Relaxed structures from a DFT study of these cases:
- HfCl4 adsorbed on a full inhibitor layer of butanethiol (bound by BuSH → C4H9S* + H*; 5.1 per nm²) on bare C54-TiSi2(001)
- the reaction HfCl4 → HfCl3* + Cl* at a full inhibitor layer of butanethiol (bound by BuSH → C4H9S* + H*; 5.1 per nm²) on bare C54-TiSi2(001)
- the reaction [C4H9S]* + HfCl4 → Cl* + [C4H9S]HfCl3 at a full inhibitor layer of butanethiol (bound by BuSH → C4H9S* + H*; 5.1 per nm²) on bare C54-TiSi2(001)
- HfCl4 adsorbed on a full inhibitor layer of butanethiol (bound by BuSH → C4H9S* + H*; 5.1 per nm²), less one molecule per cell, on bare C54-TiSi2(001)
- the reaction [C4H9S]* + HfCl4 → Cl* + [C4H9S]HfCl3 at a full inhibitor layer of butanethiol (bound by BuSH → C4H9S* + H*; 5.1 per nm²), less one molecule per cell, on bare C54-TiSi2(001)

They can include metastable forms and reference structures, such as a clean host or a free molecule. Learned potentials proposed many of the starting structures, and made any amorphous part.

A slab (C32Cl4H80HfS8Si64Ti32), relaxed in r2SCAN+rVV10 with the first 48 atoms held:
221
Lattice="12.5473 0 0 -1.763 12.492 0 0 0 30" pbc="T T F"
Si 4.962 0.254 6
Ti 2.242 0.781 6
Si 12.07 1.307 6
Si 9.447 1.816 6
Ti 6.727 2.342 6
Si 4.008 2.869 6
Si 1.384 3.377 6
Ti 11.212 3.904 6
Si 8.493 4.43 6
Si 5.869 4.939 6
Ti 3.15 5.465 6
Si 0.43 5.992 6
Si 10.354 6.5 6
Ti 7.634 7.027 6
Si 4.915 7.553 6
Si 2.292 8.062 6
Ti -0.428 8.588 6
Si 9.4 9.115 6
Si 6.776 9.623 6
Ti 4.057 10.15 6
Si 1.338 10.676 6
Si -1.286 11.184 6
Ti 8.542 11.711 6
Si 5.822 12.238 6
Ti 0 0 8.127
Si 9.828 0.527 8.127
Si 7.204 1.035 8.127
Ti 4.485 1.562 8.127
Si 1.765 2.088 8.127
Si 11.689 2.596 8.127
Ti 8.97 3.123 8.127
Si 6.25 3.65 8.127
Si 3.627 4.158 8.127
Ti 0.907 4.684 8.127
Si 10.735 5.211 8.127
Si 8.112 5.719 8.127
Ti 5.392 6.246 8.127
Si 2.673 6.773 8.127
Si 0.049 7.281 8.127
Ti 9.877 7.808 8.127
Si 7.158 8.334 8.127
Si 4.534 8.842 8.127
Ti 1.815 9.369 8.127
Si -0.905 9.896 8.127
Si 9.019 10.404 8.127
Ti 6.299 10.931 8.127
Si 3.58 11.457 8.127
Si 0.956 11.965 8.127
Si 0 3.642 10.239
Si 6.325 7.26 10.217
Ti 3.59 7.787 10.233
Si 0.884 8.314 10.247
Si 5.277 9.853 10.234
Si 3.586 0.502 10.253
Si 0.947 1.033 10.26
Ti 10.78 1.559 10.301
Si 8.049 2.107 10.268
Si 5.459 2.561 10.293
Ti 2.694 3.154 10.299
Si 9.901 4.198 10.262
Ti 7.197 4.676 10.271
Si 4.477 5.181 10.287
Si 1.83 5.718 10.269
Ti -0.86 6.239 10.29
Si 8.913 6.817 10.311
Si 10.761 8.857 10.263
Ti 8.049 9.387 10.346
Si 2.78 10.42 10.316
Ti 0.019 10.943 10.334
Si 9.86 11.395 10.293
Si 7.303 12.016 10.253
Ti 4.563 12.459 10.394
Si 6.616 10.805 12.126
Si 3.134 1.693 12.249
Si 11.486 0.179 12.323
Si 10.231 2.993 12.317
Si -0.413 4.767 12.307
Si 6.573 5.956 12.294
Si 3.881 6.467 12.343
Si 2.753 8.986 12.271
Si 0.362 9.427 12.342
Ti 0.454 2.325 12.435
Si 11.071 7.582 12.367
Ti 5.701 8.448 12.393
Ti 8.542 0.927 12.48
Si 7.704 3.394 12.453
Ti 4.929 3.772 12.464
Si 2.226 4.515 12.512
Ti 9.417 5.547 12.483
Ti 1.235 6.952 12.456
Ti 10.339 10.054 12.49
Ti 2.289 11.688 12.474
Si -0.342 12.36 12.53
Si 8.354 8.135 12.6
Si 5.797 1.176 12.659
H 5.919 5.057 13.494
H 4.674 7.242 13.534
H 7.082 0.942 13.594
H 5.524 2.427 13.631
H 10.598 6.571 13.579
H 8.759 6.952 13.592
H 5.021 0.214 13.709
H 7.158 8.488 13.684
S 4.083 10.004 13.732
Si 8.246 11.485 13.682
S 3.303 3.739 14.415
S 8.548 4.346 14.455
S 0.728 11.565 14.463
S -0.18 1.906 14.663
S 0.665 6.582 14.721
S 9.362 9.993 14.907
S 9.29 0.609 14.991
H 7.233 6.322 15.041
H 3.275 6.029 15.186
H 2.913 8.44 15.16
H 5.52 11.764 15.214
H 3.82 0.885 15.361
C 3.507 9.337 15.352
H -0.929 8.192 15.51
H 0.686 8.894 15.463
H 2.084 1.177 15.551
H 6.483 1.561 15.614
H 10.982 3.662 15.558
H 0.143 4.115 15.574
C 3.707 5.104 15.577
H 4.795 5.197 15.582
C 7.672 5.49 15.598
C 2.873 0.43 15.655
C 0.125 7.999 15.742
H 2.842 10.111 15.742
H 10.4 12.041 15.739
C 11.991 3.303 15.783
C 6.075 12.406 15.899
H 5.572 9.603 15.983
H 6.869 4.926 16.075
H 9.526 6.444 16.121
C 10.215 11.05 16.163
H 4.933 8.008 16.287
C 4.672 9.072 16.309
H -1.368 10.558 16.304
C 6.945 1.017 16.446
C 8.669 5.987 16.632
H 6.477 11.792 16.711
H 8.36 2.595 16.789
H 2.072 4.809 16.924
H 6.123 0.524 16.984
C 3.167 4.787 16.96
H 7.724 7.875 17.017
H 1.954 11.602 17.137
C 1.168 12.364 17.065
C 12.115 2.811 17.214
H 3.451 3.768 17.245
H 9.062 5.133 17.197
C 0.31 7.656 17.212
H 0.553 2.346 17.333
H 5.914 3.343 17.26
H 8.514 11.72 17.274
H 0.227 11.857 17.296
C 7.63 2.02 17.369
H 11.377 2.018 17.391
H 1.334 7.297 17.371
H -0.348 6.817 17.467
C 9.417 11.128 17.453
C 8.041 6.993 17.587
H 3.426 6.786 17.711
C 4.319 9.511 17.729
H 4.126 10.591 17.717
H 9.084 10.127 17.753
H 4.111 1.483 17.87
H 0.697 9.658 17.891
C 6.617 2.963 18.008
H 0.035 4.76 17.99
C 3.673 5.763 18.015
H 7.132 6.561 18.021
H 3.376 9.041 18.036
H -0.984 9.18 17.996
C 3.185 0.951 18.111
H 8.195 1.492 18.147
H 2.385 1.696 18.06
H 4.769 5.715 18.058
C 0.039 8.822 18.151
H 12.418 0.21 18.252
C 11.964 3.901 18.269
H 10.929 4.263 18.286
H 9.912 7.831 18.275
H 6.359 9.655 18.45
H 7.101 3.829 18.469
C 10.205 11.765 18.596
C 8.999 7.401 18.696
C 5.41 9.193 18.74
H 6.024 2.452 18.773
H 5.578 8.116 18.806
H -1.511 11.109 18.876
H 9.293 6.535 19.296
H 1.994 5.535 19.365
C 3.086 5.479 19.391
H 8.556 8.139 19.368
C 3.261 0.374 19.518
H 10.294 0.25 19.566
C -0.175 3.403 19.649
C 0.232 8.444 19.613
H 2.328 12.158 19.609
H 0.883 3.125 19.658
H 3.356 4.475 19.731
H 5.15 9.555 19.736
H 1.259 8.115 19.798
C 9.326 12.031 19.811
H 0.578 12.329 19.766
H 11.799 2.517 19.932
H -0.431 7.621 19.893
H 3.44 6.192 20.138
H 8.85 11.11 20.159
H 3.404 1.155 20.266
H 0.025 9.284 20.28
H -0.327 4.16 20.421
H 9.9 12.446 20.642
Cl 9.045 3.22 20.704
Cl 6.457 5.975 20.851
Cl 5.515 2.45 21.832
Hf 7.198 4.021 21.821
Cl 7.797 4.456 23.997

A slab (C32Cl4H80HfS8Si64Ti32), relaxed in r2SCAN+rVV10 with the first 48 atoms held:
221
Lattice="12.5473 0 0 -1.763 12.492 0 0 0 30" pbc="T T F"
Si 4.962 0.254 6
Ti 2.242 0.781 6
Si 12.07 1.307 6
Si 9.447 1.816 6
Ti 6.727 2.342 6
Si 4.008 2.869 6
Si 1.384 3.377 6
Ti 11.212 3.904 6
Si 8.493 4.43 6
Si 5.869 4.939 6
Ti 3.15 5.465 6
Si 0.43 5.992 6
Si 10.354 6.5 6
Ti 7.634 7.027 6
Si 4.915 7.553 6
Si 2.292 8.062 6
Ti -0.428 8.588 6
Si 9.4 9.115 6
Si 6.776 9.623 6
Ti 4.057 10.15 6
Si 1.338 10.676 6
Si -1.286 11.184 6
Ti 8.542 11.711 6
Si 5.822 12.238 6
Ti 0 0 8.127
Si 9.828 0.527 8.127
Si 7.204 1.035 8.127
Ti 4.485 1.562 8.127
Si 1.765 2.088 8.127
Si 11.689 2.596 8.127
Ti 8.97 3.123 8.127
Si 6.25 3.65 8.127
Si 3.627 4.158 8.127
Ti 0.907 4.684 8.127
Si 10.735 5.211 8.127
Si 8.112 5.719 8.127
Ti 5.392 6.246 8.127
Si 2.673 6.773 8.127
Si 0.049 7.281 8.127
Ti 9.877 7.808 8.127
Si 7.158 8.334 8.127
Si 4.534 8.842 8.127
Ti 1.815 9.369 8.127
Si -0.905 9.896 8.127
Si 9.019 10.404 8.127
Ti 6.299 10.931 8.127
Si 3.58 11.457 8.127
Si 0.956 11.965 8.127
Si -0.001 3.64 10.241
Si 6.326 7.259 10.218
Ti 3.59 7.788 10.235
Si 0.884 8.313 10.247
Si 5.274 9.851 10.229
Si 7.307 12.017 10.25
Si 3.585 0.504 10.254
Si 0.946 1.033 10.262
Ti 10.78 1.557 10.303
Si 8.048 2.109 10.268
Si 5.459 2.561 10.293
Ti 2.695 3.154 10.3
Si 9.901 4.201 10.262
Ti 7.197 4.675 10.272
Si 4.477 5.181 10.286
Si 1.833 5.717 10.27
Ti -0.858 6.238 10.291
Si 8.912 6.818 10.31
Si 10.759 8.858 10.262
Ti 8.045 9.392 10.347
Si 2.778 10.42 10.317
Ti 0.02 10.943 10.334
Si 9.86 11.395 10.293
Ti 4.565 12.456 10.393
Si 6.582 10.817 12.114
Si 11.483 0.171 12.326
Si 3.136 1.696 12.252
Si 10.237 3 12.317
Si -0.402 4.764 12.313
Si 6.573 5.955 12.294
Si 3.879 6.468 12.344
Si 2.753 8.983 12.274
Si 0.363 9.426 12.341
Ti 0.453 2.319 12.441
Si 11.076 7.585 12.365
Ti 5.696 8.449 12.394
Ti 8.55 0.93 12.477
Si 7.719 3.4 12.461
Ti 4.934 3.775 12.464
Si 2.222 4.511 12.516
Ti 9.42 5.555 12.483
Ti 1.234 6.951 12.457
Ti 10.341 10.056 12.49
Ti 2.284 11.691 12.474
Si -0.343 12.358 12.526
Si 8.349 8.127 12.587
Si 5.797 1.179 12.651
H 5.922 5.06 13.497
H 4.671 7.246 13.536
H 7.086 0.952 13.584
H 5.532 2.431 13.625
H 10.598 6.582 13.58
H 8.765 6.963 13.593
H 5.022 0.221 13.702
H 7.149 8.481 13.673
S 4.067 10.019 13.735
Si 8.226 11.463 13.663
S 3.317 3.752 14.416
S 8.566 4.366 14.465
S 0.724 11.553 14.47
S -0.101 1.844 14.682
S 0.643 6.562 14.717
S 9.316 9.939 14.874
S 9.302 0.591 14.989
H 7.277 6.361 15.042
H 3.25 6.046 15.174
H 2.825 8.531 15.189
H 5.499 11.796 15.193
H 2.38 1.287 15.386
H 0.537 8.882 15.439
C 3.46 9.404 15.365
H 4.004 0.595 15.537
H 11.08 3.642 15.53
H -1.034 8.083 15.5
H 6.504 1.613 15.575
C 3.692 5.129 15.572
H 4.778 5.24 15.589
C 7.661 5.5 15.594
C 2.939 0.392 15.667
H 0.252 4.019 15.653
C 0.031 7.957 15.728
H 2.829 10.215 15.738
C 12.057 3.234 15.805
H 10.219 11.992 15.84
C 6.06 12.43 15.882
H 6.815 4.943 16
H 5.503 9.664 16.054
C 10.097 10.966 16.198
H 9.478 6.427 16.281
H 4.878 8.047 16.268
C 4.603 9.106 16.332
H -1.457 10.532 16.326
C 6.952 1.065 16.411
C 8.597 5.933 16.71
H 6.429 11.813 16.707
H 8.386 2.629 16.753
H 2.046 4.809 16.9
C 3.141 4.806 16.949
H 6.12 0.592 16.952
C 0.861 12.448 17.086
C 12.074 2.72 17.235
H 5.997 3.448 17.229
H 3.443 3.794 17.237
H 8.964 5.046 17.239
C 0.239 7.64 17.2
H 7.646 7.801 17.176
H -0.216 12.279 17.183
C 7.655 2.055 17.332
H 8.292 11.351 17.276
H 1.348 11.487 17.295
H 11.292 1.96 17.353
H 0.481 2.207 17.41
H -0.293 6.713 17.442
H 1.302 7.434 17.377
C 9.266 10.891 17.466
H 3.404 6.81 17.682
C 7.9 6.867 17.692
H 9.067 9.843 17.722
C 4.208 9.477 17.76
H 4.006 10.555 17.793
H 2.597 1.936 17.925
H 0.292 9.681 17.879
H 4.151 1.138 18.037
C 6.653 3.001 17.982
C 3.617 5.787 18.011
H 6.948 6.418 17.998
H 11.258 8.937 17.966
H 3.26 8.988 18.019
C 3.072 0.972 18.131
H 8.223 1.516 18.1
H 0.013 4.648 18.051
H 4.708 5.717 18.1
C -0.223 8.749 18.134
C 11.901 3.806 18.29
H 10.879 4.2 18.253
H 11.963 0.116 18.368
H 7.139 3.813 18.528
H 9.714 7.577 18.645
H 6.22 9.616 18.557
H 5.99 2.468 18.672
C 9.917 11.591 18.656
H 5.461 8.042 18.789
C 5.273 9.117 18.785
C 8.745 7.154 18.925
H 10.846 11.076 18.92
H 1.884 5.669 19.306
C 2.967 5.532 19.363
C 2.735 0.522 19.547
H 8.941 6.235 19.485
H 8.252 7.859 19.598
C 0.016 8.411 19.599
H 8.068 12.185 19.615
H 1.655 0.415 19.673
C -0.325 3.29 19.686
H 3.152 4.506 19.694
H 0.728 3.002 19.754
H 1.081 8.263 19.796
H 4.975 9.411 19.792
H 1.43 12.046 19.769
H 11.625 2.406 19.925
H -0.5 7.487 19.876
C 8.985 11.639 19.86
H 3.35 6.205 20.133
Cl 4.726 12.426 20.083
H 8.695 10.633 20.173
H 3.088 1.239 20.292
H -0.339 9.203 20.261
H -0.517 4.04 20.456
H 9.451 12.136 20.713
Cl 8.859 2.805 20.86
Hf 6.93 1.714 21.485
Cl 5.162 3.189 21.56
Cl 7.246 0.871 23.599

A slab (C32H80S8Si64Ti32), relaxed in r2SCAN+rVV10 with the first 48 atoms held:
216
Lattice="12.5473 0 0 -1.763 12.492 0 0 0 27.5" pbc="T T F"
Si 4.962 0.254 6
Ti 2.242 0.781 6
Si 12.07 1.307 6
Si 9.447 1.816 6
Ti 6.727 2.342 6
Si 4.008 2.869 6
Si 1.384 3.377 6
Ti 11.212 3.904 6
Si 8.493 4.43 6
Si 5.869 4.939 6
Ti 3.15 5.465 6
Si 0.43 5.992 6
Si 10.354 6.5 6
Ti 7.634 7.027 6
Si 4.915 7.553 6
Si 2.292 8.062 6
Ti -0.428 8.588 6
Si 9.4 9.115 6
Si 6.776 9.623 6
Ti 4.057 10.15 6
Si 1.338 10.676 6
Si -1.286 11.184 6
Ti 8.542 11.711 6
Si 5.822 12.238 6
Ti 0 0 8.127
Si 9.828 0.527 8.127
Si 7.204 1.035 8.127
Ti 4.485 1.562 8.127
Si 1.765 2.088 8.127
Si 11.689 2.596 8.127
Ti 8.97 3.123 8.127
Si 6.25 3.65 8.127
Si 3.627 4.158 8.127
Ti 0.907 4.684 8.127
Si 10.735 5.211 8.127
Si 8.112 5.719 8.127
Ti 5.392 6.246 8.127
Si 2.673 6.773 8.127
Si 0.049 7.281 8.127
Ti 9.877 7.808 8.127
Si 7.158 8.334 8.127
Si 4.534 8.842 8.127
Ti 1.815 9.369 8.127
Si -0.905 9.896 8.127
Si 9.019 10.404 8.127
Ti 6.299 10.931 8.127
Si 3.58 11.457 8.127
Si 0.956 11.965 8.127
Si 0.005 3.637 10.245
Si 6.326 7.259 10.217
Ti 3.59 7.791 10.232
Si 0.883 8.312 10.247
Si 5.273 9.851 10.226
Si 7.31 12.017 10.246
Si 3.582 0.508 10.257
Si 0.944 1.034 10.265
Ti 10.781 1.557 10.301
Si 8.047 2.107 10.266
Si 5.458 2.562 10.295
Ti 2.695 3.157 10.302
Si 9.902 4.198 10.264
Ti 7.198 4.674 10.272
Si 4.476 5.182 10.286
Si 1.833 5.717 10.273
Ti -0.858 6.237 10.292
Si 8.913 6.816 10.312
Si 10.76 8.853 10.262
Ti 8.046 9.391 10.348
Si 2.776 10.42 10.316
Ti 0.02 10.943 10.33
Si 9.861 11.394 10.292
Ti 4.566 12.457 10.396
Si 6.573 10.821 12.104
Si 11.48 0.168 12.324
Si 3.138 1.703 12.259
Si 10.24 2.994 12.318
Si -0.407 4.763 12.311
Si 6.582 5.959 12.292
Si 3.88 6.477 12.337
Si 2.75 8.982 12.276
Si 0.361 9.431 12.337
Si 11.072 7.579 12.367
Ti 5.699 8.451 12.389
Ti 8.549 0.928 12.474
Ti 0.456 2.317 12.451
Si 7.714 3.393 12.457
Ti 4.936 3.779 12.467
Si 2.233 4.517 12.524
Ti 9.418 5.55 12.489
Ti 1.234 6.954 12.462
Ti 10.339 10.051 12.486
Ti 2.284 11.69 12.471
Si -0.342 12.354 12.522
Si 8.346 8.113 12.589
Si 5.801 1.182 12.657
H 5.938 5.064 13.492
H 4.678 7.254 13.527
H 7.09 0.959 13.589
H 5.53 2.432 13.629
H 10.596 6.572 13.586
H 8.763 6.955 13.608
H 5.025 0.22 13.7
H 7.146 8.477 13.674
S 4.072 10.028 13.717
Si 8.213 11.46 13.655
S 3.35 3.823 14.445
S 8.57 4.321 14.457
S 0.735 11.561 14.473
S -0.057 1.915 14.713
S 0.648 6.602 14.727
S 9.314 9.934 14.857
S 9.293 0.588 14.983
H 2.548 1.37 15.133
H 3.215 6.131 15.137
H 7.27 6.293 15.09
H 2.901 8.542 15.229
H 5.447 11.862 15.177
H 11.489 4.035 15.298
H 4.827 5.439 15.424
H 0.533 8.948 15.354
C 3.523 9.43 15.372
C 3.755 5.261 15.518
C 2.951 0.461 15.583
H 4.041 0.534 15.573
C 7.672 5.428 15.622
H -1.006 8.113 15.568
H 6.589 1.723 15.672
C 0.076 8.025 15.72
C -0.324 3.377 15.771
H 0.621 3.924 15.811
H 2.887 10.233 15.755
H 10.138 12.022 15.81
H 5.602 9.703 15.935
C 6.043 12.446 15.879
H 6.841 4.854 16.041
H 9.527 6.309 16.243
C 10.081 10.989 16.163
H 4.977 8.113 16.276
C 4.714 9.176 16.296
H -1.448 10.612 16.267
C 6.992 1.092 16.474
C 8.646 5.849 16.709
H 6.405 11.785 16.671
H 8.484 2.562 16.937
H 1.342 0.118 16.958
C 2.423 0.281 16.992
H 6.124 0.634 16.97
H 2.272 4.877 17.017
C 3.363 4.967 16.955
H 10.772 2.499 17.083
C 11.768 2.952 17.156
H 9.002 4.956 17.236
H 7.74 7.738 17.179
C 0.4 7.788 17.187
H 3.778 4.003 17.262
H 1.481 7.639 17.295
H 8.258 11.194 17.266
H 2.22 2.369 17.395
C 9.285 10.861 17.448
C 7.745 1.961 17.476
H -0.112 2.167 17.531
H -0.067 6.853 17.514
H 1.107 11.883 17.452
H 6.184 3.464 17.589
H 3.47 7.017 17.583
H 11.194 4.946 17.726
C 8.029 6.821 17.706
C 4.408 9.633 17.721
H 9.218 9.806 17.739
H 4.215 10.713 17.701
C 2.72 1.507 17.846
H 3.795 1.725 17.806
H 0.443 9.857 17.768
C 3.844 6.045 17.915
H 4.938 6.107 17.864
H -1.117 9.093 17.971
H 7.106 6.388 18.108
C -0.041 8.93 18.093
H 3.475 9.171 18.065
H 8.31 1.322 18.168
C 11.749 4.104 18.153
H 11.682 0.236 18.292
C 6.809 2.87 18.263
H 0.226 4.462 18.307
H 6.475 9.766 18.366
H 9.923 7.545 18.471
C 9.874 11.676 18.593
C 5.531 9.326 18.7
H 5.689 8.249 18.789
H 10.908 11.361 18.774
H 6.136 2.287 18.897
H 7.359 3.561 18.905
C 8.979 7.143 18.85
C 2.28 1.345 19.294
C 3.403 5.787 19.348
H 1.203 1.169 19.359
H 10.092 3.393 19.356
H 2.313 5.759 19.42
H 9.216 6.243 19.424
C 11.134 3.699 19.486
H 8.553 7.878 19.537
C 0.272 8.661 19.558
H 3.783 4.826 19.706
H 1.345 8.515 19.709
H 5.312 9.718 19.695
H 8.03 11.876 19.715
H 2.78 0.493 19.764
H 2.507 2.235 19.884
H 11.672 2.853 19.923
H -0.234 7.755 19.903
C 9.059 11.539 19.872
H 3.763 6.562 20.028
H 11.156 4.517 20.21
H -0.047 9.487 20.198
H 9.018 10.497 20.201
H 9.483 12.131 20.685

A slab (C32H80S8Si64Ti32), relaxed in r2SCAN+rVV10 with the first 48 atoms held:
216
Lattice="12.5473 0 0 -1.763 12.492 0 0 0 27.5" pbc="T T F"
Si 4.962 0.254 6
Ti 2.242 0.781 6
Si 12.07 1.307 6
Si 9.447 1.816 6
Ti 6.727 2.342 6
Si 4.008 2.869 6
Si 1.384 3.377 6
Ti 11.212 3.904 6
Si 8.493 4.43 6
Si 5.869 4.939 6
Ti 3.15 5.465 6
Si 0.43 5.992 6
Si 10.354 6.5 6
Ti 7.634 7.027 6
Si 4.915 7.553 6
Si 2.292 8.062 6
Ti -0.428 8.588 6
Si 9.4 9.115 6
Si 6.776 9.623 6
Ti 4.057 10.15 6
Si 1.338 10.676 6
Si -1.286 11.184 6
Ti 8.542 11.711 6
Si 5.822 12.238 6
Ti 0 0 8.127
Si 9.828 0.527 8.127
Si 7.204 1.035 8.127
Ti 4.485 1.562 8.127
Si 1.765 2.088 8.127
Si 11.689 2.596 8.127
Ti 8.97 3.123 8.127
Si 6.25 3.65 8.127
Si 3.627 4.158 8.127
Ti 0.907 4.684 8.127
Si 10.735 5.211 8.127
Si 8.112 5.719 8.127
Ti 5.392 6.246 8.127
Si 2.673 6.773 8.127
Si 0.049 7.281 8.127
Ti 9.877 7.808 8.127
Si 7.158 8.334 8.127
Si 4.534 8.842 8.127
Ti 1.815 9.369 8.127
Si -0.905 9.896 8.127
Si 9.019 10.404 8.127
Ti 6.299 10.931 8.127
Si 3.58 11.457 8.127
Si 0.956 11.965 8.127
Si -0.002 3.64 10.239
Si 6.322 7.261 10.219
Ti 3.59 7.789 10.231
Si 0.886 8.313 10.241
Si 5.274 9.85 10.228
Si 3.59 0.504 10.258
Si 0.948 1.035 10.256
Ti 10.781 1.558 10.305
Si 8.048 2.108 10.268
Si 5.459 2.562 10.292
Ti 2.695 3.154 10.303
Si 9.898 4.203 10.261
Ti 7.197 4.676 10.272
Si 4.479 5.181 10.289
Si 1.834 5.716 10.268
Ti -0.859 6.239 10.287
Si 8.913 6.819 10.311
Si 10.757 8.858 10.262
Ti 8.041 9.391 10.349
Si 2.779 10.421 10.323
Ti 0.02 10.942 10.336
Si 9.859 11.389 10.287
Si 7.308 12.012 10.252
Ti 4.564 12.461 10.408
Si 6.565 10.821 12.121
Si 11.504 0.164 12.312
Si 3.149 1.696 12.258
Si 10.235 3.004 12.315
Si -0.41 4.774 12.301
Si 6.578 5.96 12.291
Si 3.866 6.467 12.338
Si 2.756 8.978 12.277
Si 0.367 9.419 12.332
Ti 0.451 2.334 12.434
Ti 1.228 6.945 12.447
Si 11.065 7.579 12.362
Ti 5.695 8.45 12.396
Ti 8.553 0.929 12.477
Si 7.705 3.391 12.455
Ti 4.938 3.769 12.466
Si 2.227 4.511 12.52
Ti 9.403 5.549 12.486
Ti 10.343 10.051 12.492
Ti 2.298 11.694 12.485
Si -0.334 12.367 12.519
Si 8.346 8.132 12.601
Si 5.818 1.176 12.696
H 5.915 5.069 13.486
H 4.679 7.232 13.524
H 7.11 0.97 13.63
H 5.537 2.434 13.649
H 10.579 6.574 13.574
H 8.755 6.958 13.602
Si 8.253 11.434 13.635
H 5.011 0.227 13.746
H 7.152 8.487 13.688
S 4.063 9.961 13.782
S 3.324 3.755 14.411
S 0.694 11.534 14.434
S 8.53 4.345 14.466
S -0.106 1.983 14.686
S 0.561 6.496 14.68
S 9.401 0.594 14.936
S 9.381 9.972 14.908
H 7.177 6.308 15.022
H 3.008 8.238 15.125
H 3.188 1.218 15.203
H 11.576 4.186 15.241
H 4.499 5.714 15.226
H 5.511 11.975 15.21
C 3.407 9.23 15.348
H 0.592 8.811 15.398
H -1.024 8.113 15.48
C 3.667 5.113 15.599
C 7.617 5.484 15.59
H 2.77 5.737 15.641
H 2.579 9.881 15.637
H 10.403 12.075 15.557
C 2.737 0.352 15.691
C 0.034 7.922 15.698
C 11.787 3.272 15.799
H 7.037 1.905 15.928
C 6.203 12.457 15.902
C 10.286 11.105 16.047
H 1.751 0.65 16.051
H 6.807 4.912 16.051
H 9.417 6.523 16.117
H -1.268 10.658 16.138
H 10.836 2.873 16.165
H 5.149 8.342 16.255
H 5.118 10.089 16.336
C 4.487 9.201 16.42
H 2.824 12.04 16.451
C 7.313 1.119 16.644
H 0.919 4.302 16.647
C 8.596 6.005 16.629
H 6.586 11.708 16.601
C 1.83 12.315 16.826
H 4.914 3.937 16.91
C 0.192 3.544 16.958
C 3.982 4.515 16.961
H 6.376 0.751 17.077
H 7.538 7.818 17.085
H 0.767 2.64 17.193
H 3.195 3.808 17.241
H 9.047 5.16 17.164
C 0.239 7.606 17.171
H 1.379 11.396 17.216
H 9.113 2.083 17.323
H 1.266 7.25 17.323
H 8.631 11.696 17.286
C 9.626 11.257 17.402
H -0.413 6.773 17.455
H 4.285 1.702 17.617
C 7.937 6.951 17.625
H 4.816 6.353 17.7
H 12.337 0.643 17.817
C 8.182 1.699 17.753
C 3.889 9.165 17.824
H 0.662 9.61 17.809
H 7.205 3.626 17.852
H 3.236 8.294 17.927
H -1.029 9.177 17.921
H 9.487 10.277 17.875
C 3.727 0.827 17.967
H 11.377 4.862 17.987
C 4.091 5.599 18.026
H 3.249 10.043 17.954
H 3.125 6.112 18.093
H 7.082 6.448 18.092
C -0.016 8.796 18.087
H 2.731 1.193 18.242
C -0.538 3.998 18.218
H 9.773 7.907 18.249
C 10.469 12.158 18.302
H 8.467 0.893 18.441
H -1.066 11.742 18.379
C 7.477 2.806 18.521
H 11.325 3.202 18.539
C 8.909 7.413 18.701
H 5.585 8.257 18.834
H 5.614 10.019 18.823
C 4.957 9.148 18.909
H 6.557 2.438 18.983
H 3.641 12.342 18.951
H 1.085 5.162 19.06
C 4.404 0.223 19.191
H 8.109 3.219 19.311
C 0.425 4.339 19.346
H 9.282 6.564 19.281
H 5.469 4.604 19.373
C 4.479 5.063 19.396
H 8.444 8.117 19.395
H 10.642 0.288 19.636
H 1.059 3.479 19.587
C 0.17 8.449 19.557
H 2.063 11.871 19.577
H 3.768 4.303 19.731
H 1.183 8.085 19.747
C 9.872 12.327 19.692
H -0.524 7.661 19.86
H 4.513 9.163 19.906
H 4.508 0.954 19.996
H 4.496 5.858 20.144
H -0.003 9.314 20.201
H 9.768 11.361 20.193
H 12.258 0.474 20.32
H -0.098 4.633 20.258
